Relaxed crystal structures

ZrRe53 (P-6m2), relaxed in PBEsol:
{"group": "P-6m2", "cell": {"a": 8.264, "c": 13.391}, "sites": [["Zr", "1a", 0, 0, 0], ["Re", "1c", "1/3", "2/3", 0], ["Re", "1e", "2/3", "1/3", 0], ["Re", "6l", 0.3408, -0.0016, 0], ["Re", "6n", 0.113, -0.113, 0.1742], ["Re", "6n", 0.444, -0.444, 0.1679], ["Re", "6n", 0.7786, -0.7786, 0.1647], ["Re", "2g", 0, 0, 0.3365], ["Re", "2h", "1/3", "2/3", 0.335], ["Re", "2i", "2/3", "1/3", 0.3334], ["Re", "12o", 0.3338, 0.0008, 0.3336], ["Re", "3k", 0.1116, -0.1116, 0.5], ["Re", "3k", 0.4445, -0.4445, 0.5], ["Re", "3k", 0.777, -0.777, 0.5]]}

ZrRe47 (P-62m), relaxed in r2SCAN:
{"group": "P-62m", "cell": {"a": 9.571, "c": 8.989}, "sites": [["Zr", "1a", 0, 0, 0], ["Re", "6j", 0.1696, 0.3428, 0], ["Re", "3f", 0.4996, 0, 0], ["Re", "2c", "1/3", "2/3", 0], ["Re", "6i", 0.1716, 0, 0.2634], ["Re", "6i", 0.6723, 0, 0.2412], ["Re", "12l", 0.1654, 0.5035, 0.2513], ["Re", "1b", 0, 0, 0.5], ["Re", "6k", 0.1678, 0.335, 0.5], ["Re", "3g", 0.5021, 0, 0.5], ["Re", "2d", "1/3", "2/3", 0.5]]}

Re47Sn (P-62m), relaxed in r2SCAN:
{"group": "P-62m", "cell": {"a": 9.581, "c": 8.936}, "sites": [["Sn", "1a", 0, 0, 0], ["Re", "6j", 0.1668, 0.3406, 0], ["Re", "3f", 0.5037, 0, 0], ["Re", "2c", "1/3", "2/3", 0], ["Re", "6i", 0.1697, 0, 0.2587], ["Re", "6i", 0.6675, 0, 0.2458], ["Re", "12l", 0.1667, 0.5017, 0.2508], ["Re", "1b", 0, 0, 0.5], ["Re", "6k", 0.165, 0.3343, 0.5], ["Re", "3g", 0.5037, 0, 0.5], ["Re", "2d", "1/3", "2/3", 0.5]]}

Re47Sn (P-62m), relaxed in PBEsol:
{"group": "P-62m", "cell": {"a": 9.553, "c": 8.895}, "sites": [["Sn", "1a", 0, 0, 0], ["Re", "6j", 0.1672, 0.3405, 0], ["Re", "3f", 0.5032, 0, 0], ["Re", "2c", "1/3", "2/3", 0], ["Re", "6i", 0.1696, 0, 0.2583], ["Re", "6i", 0.6675, 0, 0.2464], ["Re", "12l", 0.1666, 0.5015, 0.2507], ["Re", "1b", 0, 0, 0.5], ["Re", "6k", 0.1654, 0.3343, 0.5], ["Re", "3g", 0.5033, 0, 0.5], ["Re", "2d", "1/3", "2/3", 0.5]]}

Re47Sb (P-62m), no spin, relaxed in r2SCAN:
{"group": "P-62m", "cell": {"a": 9.579, "c": 8.942}, "sites": [["Sb", "1a", 0, 0, 0], ["Re", "6j", 0.1673, 0.3407, 0], ["Re", "3f", 0.5034, 0, 0], ["Re", "2c", "1/3", "2/3", 0], ["Re", "6i", 0.1698, 0, 0.2599], ["Re", "6i", 0.6677, 0, 0.2455], ["Re", "12l", 0.1667, 0.5018, 0.2506], ["Re", "1b", 0, 0, 0.5], ["Re", "6k", 0.1649, 0.3347, 0.5], ["Re", "3g", 0.5041, 0, 0.5], ["Re", "2d", "1/3", "2/3", 0.5]]}

Re53Sn (R32), relaxed in PBEsol:
{"group": "R32", "cell": {"a": 14.319, "c": 13.349}, "sites": [["Sn", "3a", 0, 0, 0], ["Re", "6c", 0, 0, 0.3396], ["Re", "9d", 0.3347, 0, 0], ["Re", "9d", 0.6663, 0, 0], ["Re", "18f", 0.1116, 0.2264, 0.0001], ["Re", "18f", 0.2227, 0.4445, -0.0015], ["Re", "18f", 0.4444, 0.8886, -0.0015], ["Re", "9e", 0.1117, 0, 0.5], ["Re", "9e", 0.4439, 0, 0.5], ["Re", "9e", 0.7779, 0, 0.5], ["Re", "18f", 0.779, 0.3335, 0.5053], ["Re", "18f", 0.4439, 0.3333, 0.4987], ["Re", "18f", 0.111, 0.3328, 0.4999]]}

Re51Sn (P-6), relaxed in PBEsol:
{"group": "P-6", "cell": {"a": 9.938, "c": 8.9}, "sites": [["Sn", "1a", 0, 0, 0], ["Re", "3j", 0.0751, 0.3136, 0], ["Re", "3j", 0.3135, 0.2333, 0], ["Re", "3j", 0.1555, 0.6161, 0], ["Re", "3j", 0.5416, 0.1543, 0], ["Re", "6l", 0.1827, 0.052, 0.2594], ["Re", "6l", 0.256, 0.3586, 0.2442], ["Re", "6l", 0.4117, 0.9741, 0.252], ["Re", "6l", 0.4883, 0.282, 0.25], ["Re", "2h", "1/3", "2/3", 0.2532], ["Re", "1b", 0, 0, 0.5], ["Re", "3k", 0.0759, 0.3087, 0.5], ["Re", "3k", 0.3088, 0.2308, 0.5], ["Re", "3k", 0.1539, 0.6182, 0.5], ["Re", "3k", 0.5391, 0.154, 0.5]]}

Re47Pt (P-62m), relaxed in r2SCAN:
{"group": "P-62m", "cell": {"a": 9.56, "c": 8.916}, "sites": [["Pt", "1a", 0, 0, 0], ["Re", "6j", 0.1643, 0.3341, 0], ["Re", "3f", 0.5018, 0, 0], ["Re", "2c", "1/3", "2/3", 0], ["Re", "6i", 0.1671, 0, 0.2494], ["Re", "6i", 0.6652, 0, 0.2505], ["Re", "12l", 0.167, 0.4995, 0.25], ["Re", "1b", 0, 0, 0.5], ["Re", "6k", 0.1665, 0.3331, 0.5], ["Re", "3g", 0.5011, 0, 0.5], ["Re", "2d", "1/3", "2/3", 0.5]]}

NbRe47 (P-62m), relaxed in r2SCAN:
{"group": "P-62m", "cell": {"a": 9.558, "c": 8.971}, "sites": [["Nb", "1a", 0, 0, 0], ["Re", "6j", 0.1686, 0.3383, 0], ["Re", "3f", 0.4997, 0, 0], ["Re", "2c", "1/3", "2/3", 0], ["Re", "6i", 0.1693, 0, 0.2583], ["Re", "6i", 0.6696, 0, 0.2451], ["Re", "12l", 0.1659, 0.5017, 0.2507], ["Re", "1b", 0, 0, 0.5], ["Re", "6k", 0.1669, 0.3341, 0.5], ["Re", "3g", 0.5011, 0, 0.5], ["Re", "2d", "1/3", "2/3", 0.5]]}

Re47In (P-62m), relaxed in r2SCAN:
{"group": "P-62m", "cell": {"a": 9.581, "c": 8.931}, "sites": [["In", "1a", 0, 0, 0], ["Re", "6j", 0.166, 0.3402, 0], ["Re", "3f", 0.5038, 0, 0], ["Re", "2c", "1/3", "2/3", 0], ["Re", "6i", 0.1696, 0, 0.2572], ["Re", "6i", 0.6673, 0, 0.246], ["Re", "12l", 0.1666, 0.5015, 0.251], ["Re", "1b", 0, 0, 0.5], ["Re", "6k", 0.1653, 0.334, 0.5], ["Re", "3g", 0.5035, 0, 0.5], ["Re", "2d", "1/3", "2/3", 0.5]]}

Re47Pb (P-62m), relaxed in r2SCAN:
{"group": "P-62m", "cell": {"a": 9.592, "c": 8.941}, "sites": [["Pb", "1a", 0, 0, 0], ["Re", "6j", 0.1673, 0.3428, 0], ["Re", "3f", 0.5041, 0, 0], ["Re", "2c", "1/3", "2/3", 0], ["Re", "6i", 0.1709, 0, 0.2603], ["Re", "6i", 0.6677, 0, 0.2449], ["Re", "12l", 0.1666, 0.5021, 0.2511], ["Re", "1b", 0, 0, 0.5], ["Re", "6k", 0.1654, 0.3348, 0.5], ["Re", "3g", 0.504, 0, 0.5], ["Re", "2d", "1/3", "2/3", 0.5]]}

WRe47 (P-62m), relaxed in r2SCAN:
{"group": "P-62m", "cell": {"a": 9.553, "c": 8.953}, "sites": [["W", "1a", 0, 0, 0], ["Re", "6j", 0.1677, 0.3351, 0], ["Re", "3f", 0.4998, 0, 0], ["Re", "2c", "1/3", "2/3", 0], ["Re", "6i", 0.1677, 0, 0.2541], ["Re", "6i", 0.6677, 0, 0.248], ["Re", "12l", 0.1663, 0.5006, 0.2502], ["Re", "1b", 0, 0, 0.5], ["Re", "6k", 0.1667, 0.3337, 0.5], ["Re", "3g", 0.5004, 0, 0.5], ["Re", "2d", "1/3", "2/3", 0.5]]}
